Relaxed structures from a DFT study of O on F's site next to a vacancy of F in CaF2 (Fm-3m)

They can include metastable forms, forms that only their symmetry keeps from distorting, and reference structures, such as a clean host or a free molecule. Many lattices were held, and may come from another functional. Learned potentials proposed many of the starting structures, and made any amorphous part.

A supercell with the defect (24 Ca, 46 F and 1 O atoms), relaxed in HSE06:
71
Lattice="2.7193 5.4386 8.1578 -5.4386 -2.7193 8.1578 10.8771 -2.7193 2.7193" pbc="T T T"
Ca 2.758 -0.036 2.778
F 9.527 -1.367 3.793
F -1.306 -1.361 4.091
F 1.397 -1.396 4.114
F 4.124 -1.375 4.096
F 6.806 -1.321 4.08
F 1.362 1.307 4.092
F 4.061 1.385 4.091
Ca 8.187 -2.724 5.394
Ca 0.017 -0.016 5.431
Ca 5.418 0.032 5.443
Ca 2.706 2.742 5.443
F 9.533 -1.374 6.696
F 6.828 -1.332 6.741
F -1.44 -1.354 6.813
F 1.334 -1.332 6.836
F 4.078 -1.233 6.8
F 1.354 1.442 6.813
F 4.065 1.406 6.817
F 6.794 1.364 6.8
Ca 5.452 -2.699 7.992
Ca 8.168 -0.009 8.138
Ca -0.007 -2.699 8.162
Ca 2.7 0.008 8.162
Ca 5.472 2.686 8.168
Ca 2.835 5.325 8.246
F 1.59 -4.065 9.516
F 6.566 -4.082 9.528
F 4.066 -1.59 9.516
F -4.057 -1.414 9.542
F -1.377 -1.352 9.528
F 9.53 -1.371 9.48
F 1.319 -1.319 9.544
F 6.817 -1.349 9.492
F 4.081 1.261 9.531
F 9.509 1.343 9.492
F -1.388 1.389 9.498
F 1.353 1.378 9.527
F 6.806 1.354 9.508
F 12.242 1.595 9.527
F 1.415 4.059 9.542
F 6.896 4.078 9.531
F 4.154 4.003 9.564
Ca 8.13 -2.695 10.882
Ca 2.613 -2.612 10.947
Ca 5.456 -0.035 10.878
Ca 10.854 0.029 10.882
Ca -0.061 0.063 10.869
Ca 2.756 2.682 10.935
Ca 8.195 2.703 10.878
F 4.042 -1.365 12.238
F 6.766 -1.383 12.233
F 6.815 1.344 12.194
F 1.336 1.379 12.248
F 9.543 1.393 12.233
F 1.305 -1.302 12.252
F 4.095 1.316 12.254
F -1.391 1.394 12.264
Ca 5.444 -2.748 13.552
Ca 2.689 0.023 13.601
Ca -0.021 2.734 13.601
Ca 8.063 0.096 13.723
Ca 5.53 2.629 13.72
F 6.764 -1.488 14.935
F 4.052 -1.388 14.899
F 9.646 1.395 14.935
F -1.345 1.346 14.985
F 1.314 1.373 14.974
F 3.953 1.363 14.957
O 6.801 1.359 15.119
Ca 5.42 -0.012 16.15

A supercell with the defect (24 Ca, 46 F and 1 O atoms), relaxed in PBEsol:
71
Lattice="2.7193 5.4386 8.1578 -5.4386 -2.7193 8.1578 10.8771 -2.7193 2.7193" pbc="T T T"
Ca 2.757 -0.035 2.778
F 9.528 -1.368 3.8
F -1.31 -1.361 4.092
F 1.392 -1.39 4.108
F 4.123 -1.373 4.095
F 6.804 -1.321 4.081
F 1.362 1.311 4.093
F 4.061 1.385 4.091
Ca 8.187 -2.724 5.395
Ca 0.018 -0.017 5.429
Ca 5.417 0.031 5.443
Ca 2.707 2.742 5.443
F 9.531 -1.373 6.698
F 6.826 -1.332 6.742
F -1.438 -1.356 6.814
F 1.334 -1.333 6.835
F 4.077 -1.236 6.799
F 1.357 1.439 6.814
F 4.068 1.404 6.816
F 6.796 1.364 6.8
Ca 5.453 -2.698 7.989
Ca 8.168 -0.009 8.141
Ca -0.007 -2.698 8.162
Ca 2.7 0.009 8.162
Ca 5.473 2.686 8.167
Ca 2.838 5.321 8.248
F 1.587 -4.064 9.516
F 6.57 -4.085 9.527
F 4.065 -1.584 9.517
F -4.057 -1.413 9.543
F -1.376 -1.352 9.529
F 9.531 -1.373 9.479
F 1.319 -1.318 9.543
F 6.819 -1.347 9.496
F 4.081 1.265 9.53
F 9.506 1.34 9.496
F -1.383 1.384 9.493
F 1.353 1.378 9.528
F 6.804 1.354 9.508
F 12.244 1.589 9.526
F 1.414 4.058 9.543
F 6.895 4.078 9.531
F 4.154 4.004 9.562
Ca 8.132 -2.695 10.883
Ca 5.455 -0.034 10.879
Ca 10.853 0.026 10.883
Ca -0.061 0.062 10.867
Ca 2.755 2.682 10.936
Ca 8.194 2.703 10.879
Ca 2.61 -2.609 10.951
F 4.042 -1.364 12.24
F 6.766 -1.384 12.233
F 6.813 1.346 12.196
F 1.336 1.378 12.249
F 9.542 1.392 12.234
F 1.304 -1.303 12.252
F 4.093 1.318 12.252
F -1.391 1.393 12.264
Ca 5.445 -2.747 13.553
Ca 2.689 0.023 13.601
Ca -0.021 2.733 13.601
Ca 8.061 0.098 13.725
Ca 5.531 2.628 13.72
F 6.765 -1.483 14.934
F 4.054 -1.386 14.9
F 9.642 1.395 14.934
F -1.343 1.344 14.984
F 1.317 1.372 14.973
F 3.957 1.364 14.956
O 6.8 1.359 15.112
Ca 5.419 -0.013 16.147

A supercell with the defect (24 Ca, 46 F and 1 O atoms), relaxed in RPBE:
71
Lattice="2.7193 5.4386 8.1578 -5.4386 -2.7193 8.1578 10.8771 -2.7193 2.7193" pbc="T T T"
Ca 2.759 -0.038 2.779
F 9.527 -1.368 3.778
F -1.306 -1.36 4.091
F 1.4 -1.399 4.118
F 4.124 -1.377 4.097
F 6.806 -1.323 4.079
F 1.361 1.308 4.092
F 4.059 1.387 4.092
Ca 8.19 -2.722 5.39
Ca 0.018 -0.017 5.432
Ca 5.418 0.032 5.443
Ca 2.704 2.745 5.445
F 9.533 -1.374 6.692
F 6.828 -1.332 6.741
F -1.445 -1.353 6.814
F 1.333 -1.331 6.834
F 4.074 -1.234 6.8
F 1.354 1.446 6.814
F 4.065 1.406 6.818
F 6.795 1.364 6.8
Ca 5.447 -2.705 7.997
Ca 8.17 -0.011 8.137
Ca -0.006 -2.697 8.164
Ca 2.699 0.007 8.164
Ca 5.473 2.686 8.171
Ca 2.832 5.326 8.243
F 1.602 -4.066 9.515
F 6.55 -4.081 9.529
F 4.068 -1.601 9.515
F -4.055 -1.414 9.543
F -1.378 -1.351 9.528
F 6.815 -1.352 9.491
F 9.531 -1.372 9.48
F 1.319 -1.317 9.541
F 4.081 1.257 9.531
F 9.511 1.344 9.491
F -1.391 1.392 9.498
F 1.352 1.379 9.528
F 6.807 1.352 9.51
F 12.24 1.609 9.528
F 1.415 4.056 9.542
F 6.901 4.078 9.532
F 4.157 4.001 9.567
Ca 8.127 -2.696 10.882
Ca 2.617 -2.615 10.942
Ca 5.455 -0.04 10.876
Ca 10.854 0.031 10.882
Ca -0.064 0.065 10.868
Ca 2.758 2.68 10.937
Ca 8.199 2.704 10.876
F 4.043 -1.366 12.238
F 6.77 -1.38 12.236
F 1.303 -1.302 12.25
F 6.813 1.347 12.194
F 9.539 1.389 12.236
F 4.098 1.315 12.255
F -1.393 1.395 12.263
F 1.334 1.38 12.25
Ca 5.442 -2.75 13.549
Ca 2.688 0.022 13.601
Ca -0.024 2.736 13.603
Ca 8.062 0.098 13.722
Ca 5.532 2.628 13.721
F 6.765 -1.487 14.933
F 4.054 -1.387 14.899
F 9.646 1.395 14.934
F -1.344 1.345 14.983
F 1.314 1.375 14.977
F 3.955 1.367 14.957
O 6.802 1.358 15.123
Ca 5.426 -0.006 16.154

A supercell with the defect (24 Ca, 46 F and 1 O atoms), relaxed in r2SCAN:
71
Lattice="2.7193 5.4386 8.1578 -5.4386 -2.7193 8.1578 10.8771 -2.7193 2.7193" pbc="T T T"
Ca 2.758 -0.035 2.776
F 9.53 -1.366 3.801
F -1.307 -1.361 4.09
F 1.395 -1.395 4.113
F 4.126 -1.372 4.096
F 6.805 -1.32 4.079
F 1.364 1.31 4.091
F 4.06 1.385 4.091
Ca 8.188 -2.723 5.394
Ca 0.018 -0.017 5.433
Ca 5.418 0.033 5.442
Ca 2.705 2.741 5.443
F 9.533 -1.377 6.703
F 6.831 -1.33 6.738
F -1.435 -1.356 6.813
F 1.34 -1.337 6.836
F 4.078 -1.234 6.798
F 1.353 1.433 6.812
F 4.067 1.407 6.817
F 6.793 1.363 6.799
Ca 5.457 -2.694 7.992
Ca 8.168 -0.01 8.138
Ca -0.006 -2.7 8.163
Ca 2.701 0.008 8.163
Ca 5.472 2.687 8.169
Ca 2.836 5.323 8.246
F 1.584 -4.064 9.517
F 6.579 -4.08 9.53
F 4.067 -1.572 9.519
F -4.056 -1.416 9.541
F 6.815 -1.352 9.491
F 9.53 -1.371 9.484
F -1.375 -1.35 9.528
F 1.318 -1.318 9.543
F 4.08 1.268 9.531
F 9.507 1.341 9.491
F -1.39 1.388 9.499
F 1.353 1.38 9.527
F 6.807 1.354 9.509
F 12.242 1.583 9.527
F 1.414 4.057 9.541
F 6.89 4.076 9.529
F 4.155 4.006 9.566
Ca 8.131 -2.698 10.881
Ca 2.612 -2.608 10.948
Ca 5.454 -0.034 10.878
Ca 10.855 0.027 10.882
Ca -0.062 0.063 10.869
Ca 2.755 2.682 10.934
Ca 8.194 2.705 10.878
F 4.04 -1.365 12.24
F 6.768 -1.382 12.233
F 6.812 1.346 12.192
F 1.334 1.377 12.247
F 9.543 1.395 12.233
F 1.304 -1.3 12.252
F 4.096 1.32 12.255
F -1.391 1.394 12.266
Ca 5.443 -2.75 13.552
Ca 2.687 0.023 13.6
Ca -0.021 2.734 13.601
Ca 8.065 0.093 13.718
Ca 5.527 2.632 13.717
F 6.763 -1.489 14.932
F 4.052 -1.39 14.897
F 9.643 1.394 14.934
F -1.345 1.344 14.985
F 1.316 1.375 14.973
F 3.952 1.358 14.959
O 6.8 1.358 15.119
Ca 5.416 -0.018 16.15
